Relaxed structures from a DFT study of a C dangling bond (backed by three Si) near the interface of nitrided SiO2 on 4H-SiC(11-20)

They can include metastable forms and reference structures, such as a clean host or a free molecule. Learned potentials proposed many of the starting structures, and made any amorphous part.

A reaction's end (C68H5N12O60Si107, net moment 1 μB), relaxed in r2SCAN:
252
Lattice="10.6618 0 0 0 10.0772 0 0.2082 1.0451 27.3764" pbc="T T T"
Si 2.639 0.172 0.601
C 2.724 2.132 0.567
Si 0.95 2.883 0.639
Si 8.032 0.419 0.722
Si 9.951 5.388 0.684
Si 6.188 7.806 0.707
Si 6.265 2.851 0.781
Si 4.586 5.285 0.783
Si 0.936 7.844 0.774
C 6.378 9.647 0.823
N 7.855 2.161 0.91
N 0.876 4.646 0.857
N 6.21 4.605 0.902
N 4.617 7.037 0.911
N 10.009 7.139 0.901
N 1.008 9.607 0.855
C 0.042 2.131 2.137
C 8.935 4.671 2.128
C 3.618 9.661 2.133
Si 0.081 0.242 2.175
Si 5.369 0.271 2.21
C 5.347 2.15 2.249
Si 3.58 2.747 2.206
Si 8.913 2.782 2.18
C 3.581 4.643 2.226
Si 1.818 5.275 2.208
Si 7.163 5.281 2.202
C 1.873 7.156 2.225
C 7.203 7.169 2.158
Si 3.644 7.755 2.214
Si 8.978 7.802 2.183
C 8.968 9.704 2.163
Si 2.719 0.222 3.717
Si 8.069 0.251 3.738
C 2.693 2.121 3.732
Si 0.918 2.755 3.727
Si 9.82 5.286 3.731
Si 6.297 7.8 3.737
C 0.939 9.689 3.746
C 6.286 9.693 3.744
C 8.063 2.154 3.753
Si 6.27 2.769 3.768
C 0.933 4.648 3.753
C 6.283 4.662 3.764
Si 4.492 5.276 3.767
C 4.516 7.177 3.771
C 9.828 7.187 3.753
Si 0.956 7.796 3.759
Si 0.059 0.242 5.288
Si 5.391 0.243 5.284
C 0.049 2.136 5.28
C 5.38 2.137 5.294
Si 3.598 2.754 5.281
Si 8.937 2.764 5.293
C 3.602 4.643 5.296
C 8.937 4.654 5.278
Si 1.825 5.276 5.29
Si 7.162 5.285 5.295
C 1.839 7.173 5.293
C 7.173 7.18 5.281
Si 3.618 7.799 5.296
Si 8.948 7.803 5.29
C 3.612 9.688 5.271
C 8.944 9.692 5.283
C 2.715 2.136 6.826
C 8.046 2.14 6.833
Si 0.938 2.759 6.822
Si 6.269 2.764 6.829
C 0.94 4.648 6.829
C 6.272 4.653 6.832
Si 4.494 5.279 6.831
Si 9.828 5.283 6.822
C 4.502 7.176 6.834
C 9.834 7.177 6.826
Si 0.949 7.799 6.827
Si 6.279 7.801 6.819
C 0.945 9.688 6.832
C 6.276 9.69 6.821
Si 2.72 10.319 6.82
Si 8.054 10.322 6.824
C 5.379 2.139 8.361
C 10.712 2.135 8.364
Si 3.602 2.761 8.37
Si 8.935 2.76 8.373
C 3.604 4.65 8.367
C 8.937 4.649 8.362
Si 1.828 5.28 8.365
Si 7.162 5.284 8.365
C 1.838 7.175 8.359
C 7.169 7.177 8.352
Si 3.613 7.801 8.369
Si 8.945 7.8 8.36
C 3.608 9.691 8.364
C 8.943 9.689 8.364
Si 5.386 10.323 8.356
Si 10.719 10.319 8.376
C 2.71 2.137 9.917
C 8.042 2.138 9.915
Si 0.931 2.755 9.908
Si 6.265 2.765 9.896
C 0.937 4.644 9.901
C 6.272 4.654 9.902
Si 4.497 5.283 9.902
Si 9.822 5.277 9.903
C 4.509 7.18 9.907
C 9.838 7.172 9.893
Si 0.954 7.796 9.896
Si 6.285 7.803 9.889
C 0.946 9.686 9.927
C 6.277 9.691 9.886
Si 2.722 10.318 9.914
Si 8.055 10.32 9.904
C 5.381 2.15 11.428
C 10.703 2.13 11.446
C 8.922 4.642 11.449
C 3.617 4.658 11.439
Si 1.831 5.269 11.433
Si 7.149 5.288 11.441
C 1.848 7.176 11.419
C 7.177 7.184 11.419
Si 8.964 7.801 11.429
C 8.94 9.693 11.446
Si 5.398 10.325 11.418
Si 8.919 2.748 11.467
Si 3.591 2.766 11.461
Si 3.629 7.801 11.451
C 3.61 9.698 11.46
Si 10.717 10.31 11.48
C 2.665 2.145 13.043
C 8.018 2.128 13.046
Si 0.889 2.723 13.015
Si 6.249 2.772 12.985
C 0.929 4.627 12.98
C 6.264 4.662 13.02
Si 4.479 5.291 13.001
Si 9.842 5.285 12.961
C 4.552 7.173 13.015
C 9.887 7.172 12.96
Si 0.994 7.79 12.976
Si 6.318 7.799 12.978
C 6.292 9.694 12.957
Si 2.705 10.338 13.01
Si 8.069 10.3 13.015
C 0.95 9.678 13.082
N 2.012 7.107 14.242
N 10.574 2.006 14.33
N 5.222 2.144 14.262
N 3.49 4.627 14.316
N 7.321 7.14 14.279
Si 1.879 5.372 14.415
Si 8.935 7.819 14.44
N 9.009 9.581 14.353
Si 5.347 10.457 14.377
Si 8.99 2.767 14.542
Si 3.64 2.874 14.475
C 8.995 4.67 14.547
Si 7.238 5.381 14.469
Si 3.589 7.821 14.479
C 3.65 9.686 14.487
Si 10.599 10.33 14.569
H 3.139 10.04 15.393
O 6.35 10.117 15.587
O 0.914 5.156 15.733
O 9.643 7.114 15.75
H 8.409 2.273 15.811
O 6.457 4.928 15.811
Si 9.974 5.502 15.917
O 4.19 7.307 15.898
O 3.138 2.519 16.002
O 0.444 9.893 16.085
O 4.147 4.677 17.13
Si 5.731 5.042 17.232
Si 6.386 10.007 17.169
Si 3.323 3.318 17.419
O 9.521 5.057 17.406
Si 4.63 7.583 17.425
O 5.126 9.108 17.618
O 7.767 9.328 17.594
Si 0.529 9.97 17.72
O 6.395 1.4 17.788
O 5.832 6.556 17.775
O 0.38 1.442 18.123
O 1.886 3.578 18.081
O 6.399 3.988 18.252
O 1.953 9.44 18.278
O 3.402 7.32 18.441
O 4.206 2.501 18.518
O 10.076 9.14 18.573
Si 5.815 2.558 18.723
Si 0.924 2.664 19.011
Si 9.853 5.022 18.986
Si 8.522 9.28 19.015
O 0.418 6.039 19.31
Si 2.74 8.491 19.336
O 10.295 3.534 19.436
O 7.882 8.025 19.805
O 8.6 5.492 19.908
O 8.264 10.592 19.942
O 3.959 9.264 20.057
O 6.295 2.326 20.232
O 1.783 2.169 20.282
O 1.781 7.895 20.498
Si 0.651 6.777 20.738
Si 8.424 6.863 20.776
Si 7.2 1.199 20.964
O 9.895 7.395 21.235
O 6.144 10.133 21.446
Si 4.56 9.764 21.465
Si 2.343 1.829 21.741
O 3.734 1.031 21.781
O 1.029 5.695 21.89
O 7.46 6.625 22.041
O 8.046 1.953 22.125
O 1.181 0.962 22.476
O 4.298 8.593 22.548
O 2.663 3.148 22.632
O 9.67 4.109 22.633
O 6.996 4.216 22.943
Si 8.317 3.271 23.037
Si 10.833 5.143 23.154
Si 6.836 5.794 23.299
O 5.304 6.312 23.562
H 5.111 1.854 23.802
Si 4.945 7.891 23.847
O 10.174 6.355 23.969
O 6.4 8.542 24.055
Si 1.032 10.834 24.073
Si 2.315 3.384 24.195
O 1.189 4.524 24.234
H 5.546 1.512 24.297
O 10.143 10.714 24.44
O 1.919 9.578 24.527
O 8.588 2.784 24.567
O 7.688 5.979 24.675
O 1.658 2.049 24.826
O 7.578 10.519 25.043
O 3.588 3.766 25.094
Si 9.099 6.652 25.117
O 4.019 8.222 25.146
O 8.89 8.252 25.054
Si 8.909 1.335 25.199
Si 7.436 8.931 25.204
Si 2.859 9.171 25.777
Si 4.044 3.992 26.622
O 9.54 6.119 26.582
O 6.899 8.388 26.622
O 3.398 10.489 26.621
O 9.195 1.336 26.784
O 5.595 3.469 26.832
H 0.414 3.619 26.781
O 1.892 8.368 26.8
O 4.114 5.62 26.851

A reaction's end (C68H5N12O60Si107, net moment 1 μB), relaxed in r2SCAN:
252
Lattice="10.6618 0 0 0 10.0772 0 0.2082 1.0451 27.3764" pbc="T T T"
Si 2.639 0.172 0.598
C 2.723 2.132 0.565
Si 0.949 2.883 0.637
Si 8.031 0.419 0.72
Si 9.951 5.388 0.681
Si 6.188 7.806 0.704
Si 6.264 2.851 0.779
Si 4.585 5.285 0.781
Si 0.935 7.844 0.772
C 6.377 9.647 0.82
N 7.855 2.161 0.908
N 0.876 4.646 0.854
N 6.21 4.605 0.899
N 4.617 7.037 0.909
N 10.009 7.139 0.899
N 1.008 9.608 0.853
C 0.042 2.131 2.134
C 8.934 4.671 2.125
C 3.617 9.661 2.13
Si 0.081 0.242 2.173
Si 5.368 0.271 2.207
C 5.346 2.15 2.246
Si 3.58 2.747 2.203
Si 8.912 2.782 2.178
C 3.58 4.643 2.223
Si 1.818 5.276 2.205
Si 7.163 5.282 2.199
C 1.872 7.156 2.223
C 7.203 7.169 2.155
Si 3.643 7.755 2.211
Si 8.978 7.802 2.18
C 8.968 9.704 2.161
Si 2.719 0.222 3.715
Si 8.069 0.251 3.736
C 2.693 2.121 3.729
Si 0.917 2.755 3.724
Si 9.82 5.286 3.728
Si 6.297 7.8 3.735
C 0.939 9.689 3.744
C 6.286 9.693 3.742
C 8.062 2.154 3.751
Si 6.27 2.769 3.765
C 0.933 4.648 3.75
C 6.283 4.662 3.762
Si 4.492 5.276 3.765
C 4.515 7.178 3.768
C 9.828 7.187 3.751
Si 0.955 7.796 3.757
Si 0.059 0.242 5.285
Si 5.391 0.243 5.281
C 0.048 2.136 5.277
C 5.379 2.138 5.292
Si 3.598 2.754 5.278
Si 8.937 2.764 5.291
C 3.602 4.644 5.293
C 8.937 4.654 5.275
Si 1.824 5.276 5.288
Si 7.162 5.285 5.293
C 1.839 7.173 5.291
C 7.173 7.18 5.279
Si 3.618 7.799 5.293
Si 8.947 7.803 5.287
C 3.612 9.688 5.269
C 8.944 9.692 5.28
C 2.714 2.136 6.823
C 8.046 2.14 6.83
Si 0.938 2.759 6.82
Si 6.268 2.764 6.827
C 0.939 4.648 6.826
C 6.272 4.653 6.829
Si 4.494 5.279 6.829
Si 9.828 5.283 6.819
C 4.502 7.176 6.831
C 9.834 7.177 6.823
Si 0.948 7.799 6.824
Si 6.278 7.802 6.816
C 0.945 9.688 6.83
C 6.276 9.69 6.818
Si 2.72 10.319 6.818
Si 8.053 10.323 6.821
C 7.169 7.177 8.35
C 5.378 2.14 8.358
C 10.712 2.135 8.361
Si 3.602 2.761 8.367
Si 8.935 2.76 8.37
C 8.937 4.649 8.36
C 3.604 4.65 8.364
Si 1.828 5.28 8.362
Si 7.162 5.284 8.363
C 1.837 7.175 8.356
Si 3.613 7.801 8.367
Si 8.945 7.8 8.358
C 3.608 9.691 8.362
C 8.943 9.689 8.361
Si 5.386 10.323 8.354
Si 10.719 10.319 8.373
C 2.71 2.137 9.915
C 8.041 2.138 9.912
Si 0.93 2.755 9.905
Si 6.264 2.765 9.894
C 0.936 4.645 9.899
C 6.271 4.654 9.9
Si 4.496 5.283 9.899
Si 9.822 5.277 9.901
C 4.508 7.18 9.905
C 9.838 7.172 9.89
Si 0.954 7.796 9.893
Si 6.285 7.803 9.887
C 0.946 9.686 9.924
C 6.277 9.691 9.883
Si 2.722 10.318 9.911
Si 8.055 10.321 9.902
C 5.38 2.15 11.425
C 10.703 2.131 11.443
C 8.922 4.642 11.447
C 3.617 4.658 11.436
Si 1.831 5.269 11.431
Si 7.149 5.288 11.439
C 1.848 7.176 11.416
C 7.177 7.184 11.417
Si 3.629 7.801 11.448
Si 8.964 7.801 11.426
C 8.939 9.693 11.443
Si 5.397 10.325 11.415
Si 8.918 2.748 11.464
Si 3.591 2.766 11.458
C 3.61 9.698 11.457
Si 10.717 10.31 11.478
C 2.665 2.146 13.041
C 8.018 2.128 13.043
Si 0.889 2.723 13.013
Si 6.249 2.773 12.983
C 0.929 4.627 12.978
C 6.264 4.663 13.017
Si 4.479 5.291 12.998
Si 9.842 5.285 12.958
C 4.552 7.174 13.012
C 9.886 7.172 12.958
Si 0.994 7.79 12.974
Si 6.318 7.799 12.976
C 6.292 9.694 12.954
Si 2.705 10.338 13.008
Si 8.069 10.3 13.012
C 0.95 9.678 13.08
N 2.012 7.107 14.239
N 10.573 2.006 14.328
N 5.222 2.144 14.26
N 3.489 4.627 14.314
N 7.321 7.14 14.276
Si 1.879 5.372 14.412
Si 8.934 7.82 14.437
N 9.009 9.581 14.35
Si 5.347 10.457 14.374
Si 8.989 2.767 14.54
Si 3.64 2.874 14.472
C 8.995 4.67 14.545
Si 7.238 5.381 14.466
Si 3.589 7.821 14.476
C 3.65 9.687 14.484
Si 10.598 10.33 14.567
H 3.139 10.04 15.39
O 6.349 10.117 15.584
O 0.914 5.156 15.73
O 9.643 7.114 15.747
H 8.409 2.273 15.808
O 6.456 4.928 15.808
Si 9.974 5.502 15.914
O 4.19 7.307 15.895
O 3.138 2.519 15.999
O 0.443 9.893 16.083
O 4.147 4.677 17.127
Si 5.731 5.042 17.23
Si 6.386 10.007 17.166
Si 3.323 3.318 17.417
O 9.52 5.057 17.403
Si 4.629 7.583 17.422
O 5.125 9.108 17.615
O 7.766 9.329 17.592
Si 0.528 9.97 17.718
O 6.394 1.4 17.785
O 5.831 6.556 17.773
O 0.379 1.443 18.12
O 1.885 3.578 18.079
O 6.398 3.988 18.249
O 1.952 9.44 18.276
O 3.4 7.32 18.438
O 4.205 2.502 18.516
O 10.075 9.141 18.57
Si 5.814 2.558 18.721
Si 0.923 2.664 19.008
Si 9.852 5.022 18.983
Si 8.522 9.28 19.013
O 0.417 6.039 19.308
Si 2.739 8.491 19.333
O 10.294 3.535 19.433
O 7.882 8.026 19.803
O 8.599 5.493 19.905
O 8.263 10.592 19.94
O 3.959 9.263 20.054
O 6.295 2.327 20.23
O 1.781 2.17 20.279
O 1.78 7.895 20.495
Si 0.651 6.777 20.735
Si 8.423 6.863 20.773
Si 7.199 1.199 20.961
O 9.894 7.395 21.232
O 6.143 10.133 21.444
Si 4.559 9.765 21.462
Si 2.342 1.829 21.738
O 3.734 1.031 21.776
O 1.028 5.695 21.887
O 7.459 6.625 22.038
O 8.045 1.953 22.123
O 1.181 0.962 22.473
O 4.297 8.594 22.546
O 2.663 3.149 22.629
O 9.669 4.109 22.631
O 6.994 4.216 22.941
Si 8.316 3.271 23.035
Si 10.832 5.143 23.152
Si 6.835 5.794 23.296
O 5.303 6.313 23.559
H 5.084 1.812 23.813
Si 4.944 7.891 23.845
O 10.174 6.355 23.967
O 6.4 8.542 24.053
Si 1.032 10.834 24.07
Si 2.314 3.384 24.193
O 1.189 4.524 24.232
H 5.527 1.49 24.315
O 10.143 10.715 24.437
O 1.918 9.578 24.524
O 8.587 2.784 24.565
O 7.687 5.979 24.672
O 1.658 2.049 24.823
O 7.578 10.519 25.041
O 3.588 3.766 25.091
Si 9.098 6.652 25.114
O 4.019 8.222 25.144
O 8.89 8.252 25.052
Si 8.908 1.335 25.196
Si 7.436 8.931 25.201
Si 2.859 9.172 25.774
Si 4.044 3.992 26.62
O 9.54 6.119 26.579
O 6.899 8.388 26.619
O 3.397 10.489 26.619
O 9.194 1.336 26.782
O 5.595 3.469 26.829
H 0.413 3.619 26.779
O 4.113 5.62 26.848
O 1.891 8.368 26.797

A reaction's end (C68H5N12O60Si107, net moment 1 μB), relaxed in r2SCAN:
252
Lattice="10.6618 0 0 0 10.0772 0 0.2082 1.0451 27.3764" pbc="T T T"
Si 2.629 0.171 0.599
C 2.718 2.132 0.559
Si 0.943 2.882 0.633
Si 8.011 0.402 0.725
Si 9.945 5.387 0.679
Si 6.192 7.817 0.709
C 6.297 9.691 0.698
Si 6.262 2.855 0.779
Si 4.582 5.288 0.776
Si 0.93 7.843 0.769
N 0.999 9.606 0.849
N 7.847 2.153 0.906
N 0.871 4.644 0.85
N 6.206 4.607 0.895
N 4.618 7.04 0.905
N 10.004 7.137 0.896
C 0.035 2.129 2.13
C 8.928 4.669 2.122
C 3.612 9.661 2.127
Si 0.069 0.24 2.169
Si 5.37 0.265 2.197
C 5.342 2.148 2.242
Si 3.577 2.746 2.2
Si 8.906 2.779 2.173
C 3.577 4.643 2.218
Si 1.813 5.274 2.201
Si 7.159 5.286 2.195
C 1.868 7.155 2.218
C 7.199 7.173 2.151
Si 3.639 7.755 2.207
Si 8.973 7.8 2.178
C 8.956 9.702 2.155
Si 2.713 0.22 3.71
Si 8.063 0.25 3.732
C 2.688 2.119 3.725
C 8.058 2.152 3.748
Si 0.913 2.753 3.72
C 0.929 4.646 3.746
Si 9.816 5.284 3.724
C 9.824 7.185 3.748
Si 6.292 7.8 3.731
C 0.932 9.688 3.739
C 6.28 9.692 3.726
Si 6.265 2.769 3.761
C 6.279 4.662 3.757
Si 4.488 5.276 3.76
C 4.511 7.177 3.764
Si 0.951 7.795 3.753
Si 0.055 0.241 5.281
Si 5.388 0.24 5.271
C 0.044 2.135 5.274
C 5.375 2.136 5.287
Si 3.594 2.752 5.274
Si 8.933 2.763 5.287
C 3.598 4.642 5.288
C 8.933 4.653 5.272
Si 1.82 5.274 5.283
Si 7.158 5.285 5.288
C 1.835 7.172 5.286
C 7.169 7.179 5.274
Si 3.614 7.798 5.289
Si 8.944 7.802 5.284
C 3.608 9.687 5.263
C 8.939 9.69 5.276
C 2.711 2.134 6.819
C 8.042 2.139 6.827
Si 0.934 2.758 6.816
Si 6.264 2.762 6.822
C 0.936 4.647 6.822
C 6.268 4.651 6.825
Si 4.49 5.278 6.824
Si 9.824 5.282 6.815
C 4.498 7.175 6.827
C 9.83 7.176 6.82
Si 0.945 7.798 6.82
Si 6.274 7.801 6.812
C 0.941 9.687 6.825
C 6.272 9.689 6.811
Si 2.717 10.318 6.813
Si 8.049 10.321 6.817
C 7.166 7.176 8.346
Si 5.383 10.321 8.348
C 5.375 2.138 8.354
C 10.709 2.134 8.357
Si 3.599 2.76 8.363
Si 8.931 2.759 8.366
C 3.601 4.649 8.361
C 8.933 4.648 8.356
Si 1.825 5.279 8.358
Si 7.159 5.283 8.358
C 1.834 7.174 8.352
Si 3.609 7.8 8.363
Si 8.942 7.798 8.354
C 3.605 9.69 8.357
C 8.939 9.688 8.357
Si 10.715 10.318 8.369
C 2.707 2.136 9.911
C 8.038 2.136 9.908
Si 0.927 2.754 9.902
Si 6.261 2.764 9.889
C 0.933 4.643 9.895
C 6.268 4.653 9.896
Si 4.493 5.282 9.895
Si 9.819 5.275 9.897
C 4.505 7.179 9.902
C 9.834 7.171 9.887
Si 0.951 7.795 9.889
Si 6.282 7.802 9.883
C 0.943 9.685 9.921
C 6.274 9.689 9.878
Si 2.719 10.317 9.907
Si 8.052 10.319 9.898
C 5.378 2.148 11.421
C 10.7 2.129 11.44
C 8.919 4.641 11.444
C 3.614 4.657 11.433
Si 1.828 5.268 11.427
Si 7.146 5.286 11.435
C 1.845 7.175 11.413
C 7.174 7.183 11.413
Si 3.626 7.8 11.446
Si 8.961 7.8 11.423
C 8.936 9.692 11.44
Si 5.395 10.324 11.411
Si 8.915 2.747 11.46
Si 3.588 2.765 11.454
C 3.607 9.697 11.454
Si 10.714 10.309 11.474
C 2.662 2.144 13.037
C 8.015 2.127 13.039
Si 0.886 2.721 13.009
Si 6.246 2.771 12.979
C 0.926 4.625 12.974
C 6.261 4.661 13.014
Si 4.476 5.29 12.995
Si 9.839 5.283 12.955
C 4.549 7.173 13.011
C 9.884 7.171 12.955
Si 0.991 7.789 12.97
Si 6.315 7.798 12.972
C 6.289 9.693 12.95
Si 2.702 10.337 13.004
Si 8.066 10.299 13.009
C 0.947 9.677 13.076
N 2.009 7.106 14.237
N 10.571 2.004 14.324
N 5.22 2.142 14.256
N 3.487 4.626 14.31
N 7.319 7.139 14.273
N 9.006 9.58 14.347
Si 1.877 5.37 14.409
Si 8.932 7.817 14.434
Si 5.344 10.456 14.37
Si 8.987 2.765 14.536
Si 3.638 2.873 14.468
C 8.992 4.669 14.543
Si 7.235 5.379 14.463
Si 3.586 7.821 14.475
C 3.647 9.686 14.481
Si 10.596 10.329 14.563
H 3.136 10.041 15.387
O 6.346 10.114 15.581
O 0.912 5.154 15.727
O 9.64 7.111 15.745
H 8.406 2.271 15.804
O 6.454 4.927 15.805
Si 9.972 5.5 15.913
O 4.181 7.312 15.899
O 3.137 2.519 15.996
O 0.44 9.893 16.08
O 4.147 4.677 17.126
Si 5.731 5.043 17.227
Si 6.388 10.009 17.163
Si 3.325 3.317 17.413
O 9.526 5.054 17.404
Si 4.63 7.588 17.424
O 5.128 9.112 17.619
O 7.767 9.328 17.589
Si 0.527 9.969 17.714
O 6.402 1.404 17.778
O 5.832 6.559 17.767
O 0.379 1.441 18.119
O 1.889 3.575 18.079
O 6.399 3.991 18.248
O 1.952 9.437 18.269
O 4.21 2.498 18.509
O 3.41 7.326 18.451
O 10.075 9.139 18.569
Si 5.819 2.558 18.715
Si 0.93 2.659 19.008
Si 9.859 5.019 18.984
Si 8.521 9.276 19.01
O 0.421 6.04 19.309
Si 2.739 8.499 19.336
O 10.305 3.533 19.438
O 7.881 8.019 19.797
O 8.604 5.487 19.906
O 8.261 10.586 19.941
O 3.948 9.289 20.058
O 6.297 2.323 20.225
O 1.794 2.155 20.273
O 1.779 7.901 20.497
Si 0.652 6.78 20.736
Si 8.424 6.859 20.77
Si 7.2 1.199 20.962
O 9.893 7.395 21.231
Si 4.557 9.77 21.47
O 6.142 10.138 21.454
Si 2.343 1.828 21.741
O 3.739 1.035 21.81
O 1.03 5.701 21.89
O 7.457 6.621 22.034
O 8.048 1.955 22.121
O 1.176 0.964 22.471
O 4.297 8.584 22.539
O 2.649 3.158 22.621
O 9.677 4.107 22.636
O 6.997 4.213 22.94
Si 8.321 3.271 23.035
Si 0.176 5.146 23.155
Si 6.833 5.791 23.293
O 5.298 6.304 23.556
Si 4.938 7.882 23.842
O 10.174 6.356 23.967
O 6.394 8.528 24.053
Si 1.026 10.837 24.068
Si 2.316 3.386 24.188
O 1.199 4.535 24.237
H 4.949 1.204 24.348
O 10.138 10.716 24.439
O 1.913 9.58 24.521
O 8.586 2.785 24.565
O 7.685 5.979 24.669
O 1.654 2.053 24.818
O 8.886 8.254 25.045
O 7.565 10.52 25.013
O 3.599 3.751 25.084
Si 9.095 6.654 25.112
O 4.01 8.217 25.139
Si 8.898 1.332 25.192
Si 7.432 8.931 25.195
Si 2.852 9.169 25.77
Si 4.039 3.995 26.616
O 9.534 6.12 26.576
O 6.904 8.398 26.621
O 3.39 10.488 26.617
O 9.17 1.319 26.779
O 5.592 3.476 26.826
H 0.407 3.616 26.776
O 4.107 5.623 26.843
O 1.885 8.367 26.793
H 5.966 11.082 27.183
